Relaxed point defects in TcMo5Si6Ge6 (P2/c)

Each is one defect in a periodic cell, named by the atoms that it adds and removes. Nearby atoms may have rearranged, and its site needn't be the most stable one. Unless it was free, the lattice is the bulk crystal's, which may come from another functional.

One interstitial H atom (Ge24HMo20Si24Tc4), relaxed in r2SCAN with the lattice free:
73
Lattice="-6.8394 -7.645 0.0003 -6.8389 7.6446 0.0004 10.2583 0.0002 -10.2924" pbc="T T T"
Si 2.564 -7.634 -9.44
Ge 0.854 -4.627 -9.441
Ge 4.244 -4.639 -9.436
H 5.983 -2.638 -9.429
Mo -2.582 -1.88 -9.427
Mo 0.869 -1.878 -9.429
Mo 4.264 -1.886 -9.421
Mo 7.703 -1.884 -9.428
Si -0.856 0 -9.439
Si 2.564 0.01 -9.44
Si 5.983 0.031 -9.438
Ge 0.883 2.995 -9.441
Ge 4.273 3.029 -9.439
Ge -0.856 -3.027 -7.724
Ge 2.56 -3.049 -7.72
Si -2.565 0 -7.723
Si 0.854 0 -7.722
Si 4.275 0 -7.721
Si 7.692 -0.001 -7.721
Tc -4.279 1.834 -7.721
Tc 2.567 1.834 -7.721
Mo -0.856 1.883 -7.721
Mo 5.984 1.885 -7.721
Ge 2.567 4.596 -7.722
Ge -0.857 4.547 -7.578
Ge -2.565 -4.63 -6.004
Ge 0.855 -4.616 -6.006
Mo -5.971 -1.884 -6.015
Mo -2.577 -1.88 -6.016
Mo 0.868 -1.881 -6.021
Mo 4.26 -1.881 -6.013
Si -4.275 0.005 -6.005
Si -0.854 -0.004 -6.008
Si 2.562 0.006 -6.004
Si 5.984 0.002 -6.006
Ge -2.591 2.997 -5.991
Ge 0.877 3.006 -5.996
Ge -4.275 -3.035 -4.305
Ge -0.849 -3.018 -4.298
Si -5.984 -0.008 -4.294
Si -2.567 -0.004 -4.294
Si 0.855 -0.013 -4.294
Si 4.274 -0.004 -4.291
Mo -7.68 1.874 -4.285
Mo -4.291 1.876 -4.277
Mo -0.847 1.874 -4.285
Mo 2.555 1.875 -4.276
Ge -4.28 4.616 -4.289
Ge -0.854 4.623 -4.284
Ge -6.004 -4.625 -2.588
Ge -2.545 -4.635 -2.589
Mo -9.404 -1.887 -2.575
Mo -2.563 -1.887 -2.582
Tc -5.985 -1.841 -2.584
Tc 0.853 -1.839 -2.575
Si -7.695 -0.006 -2.577
Si -4.274 -0.002 -2.578
Si -0.855 -0.005 -2.578
Ge -5.983 3.044 -2.578
Ge -2.57 3.027 -2.577
Si -4.275 7.637 -2.575
Ge -4.282 -3.08 -1.005
Mo -4.288 -5.767 -0.873
Ge -7.693 -3.032 -0.862
Si -9.403 -0.003 -0.861
Si -5.984 -0.014 -0.861
Si -2.566 -0.006 -0.863
Mo -7.677 1.875 -0.876
Mo -4.287 1.877 -0.872
Mo -0.848 1.876 -0.877
Ge -7.69 4.612 -0.863
Ge -4.278 4.629 -0.856
Si -5.986 7.635 -0.859
